Relaxed crystal structures

BeZrO3 (R-3c), relaxed in HSE06:
{"group": "R-3c", "cell": {"a": 4.934, "c": 15.046}, "sites": [["Zr", "6b", 0, 0, 0], ["Be", "6a", 0, 0, 0.25], ["O", "18e", 0.3144, 0, 0.25]]}

ZrGeO4 (I41/a), relaxed in HSE06:
{"group": "I4_1/a", "origin": 2, "cell": {"a": 4.862, "c": 10.554}, "sites": [["Zr", "4b", 0, 0.25, 0.625], ["Ge", "4a", 0, 0.25, 0.125], ["O", "16f", 0.1721, 0.9831, 0.2067]]}

ZrGeO4 (I41/amd), relaxed in HSE06:
{"group": "I4_1/amd", "origin": 2, "cell": {"a": 6.701, "c": 6.257}, "sites": [["Zr", "4a", 0, 0.75, 0.125], ["Ge", "4b", 0, 0.25, 0.375], ["O", "16h", 0, 0.0628, 0.1823]]}

ZrSiO4 (I41/a), relaxed in HSE06:
{"group": "I4_1/a", "origin": 2, "cell": {"a": 4.728, "c": 10.491}, "sites": [["Zr", "4b", 0, 0.25, 0.625], ["Si", "4a", 0, 0.25, 0.125], ["O", "16f", 0.1574, 0.9909, 0.2025]]}

AlZrO2N (P63/mmc), relaxed in HSE06:
{"group": "P6_3/mmc", "cell": {"a": 3.466, "c": 10.32}, "sites": [["Zr", "2a", 0, 0, 0], ["Al", "2c", "1/3", "2/3", 0.25], ["N", "2b", 0, 0, 0.25], ["O", "4f", "1/3", "2/3", 0.0712]]}

AlZrO2N (P63/mmc), relaxed in HSE06:
{"group": "P6_3/mmc", "cell": {"a": 3.196, "c": 15.619}, "sites": [["Zr", "2a", 0, 0, 0], ["Al", "2c", "1/3", "2/3", 0.25], ["N", "2d", "1/3", "2/3", 0.75], ["O", "4f", "1/3", "2/3", 0.0622]]}

ZrSnO4 (Pmmm), relaxed in HSE06:
{"group": "Pmmm", "cell": {"a": 6.805, "b": 6.815, "c": 3.212}, "sites": [["Zr", "1a", 0, 0, 0], ["Zr", "1d", 0.5, 0, 0.5], ["Sn", "1f", 0.5, 0.5, 0], ["Sn", "1g", 0, 0.5, 0.5], ["O", "2i", 0.3063, 0, 0], ["O", "2k", 0.1939, 0.5, 0], ["O", "2n", 0, 0.1966, 0.5], ["O", "2p", 0.5, 0.3084, 0.5]]}

ZrGeO4 (Cmmm), relaxed in HSE06:
{"group": "Cmmm", "cell": {"a": 6.663, "b": 6.506, "c": 3.055}, "sites": [["Zr", "2a", 0, 0, 0], ["Ge", "2c", 0.5, 0, 0.5], ["O", "4g", 0.3176, 0, 0], ["O", "4j", 0, 0.2112, 0.5]]}

ZrSnO4 (P-421m), relaxed in HSE06:
{"group": "P-42_1m", "cell": {"a": 4.805, "c": 6.453}, "sites": [["Zr", "2c", 0, 0.5, 0.1254], ["Sn", "2c", 0, 0.5, 0.6223], ["O", "4e", 0.3073, 0.8073, 0.1293], ["O", "4e", 0.3032, 0.8032, 0.623]]}
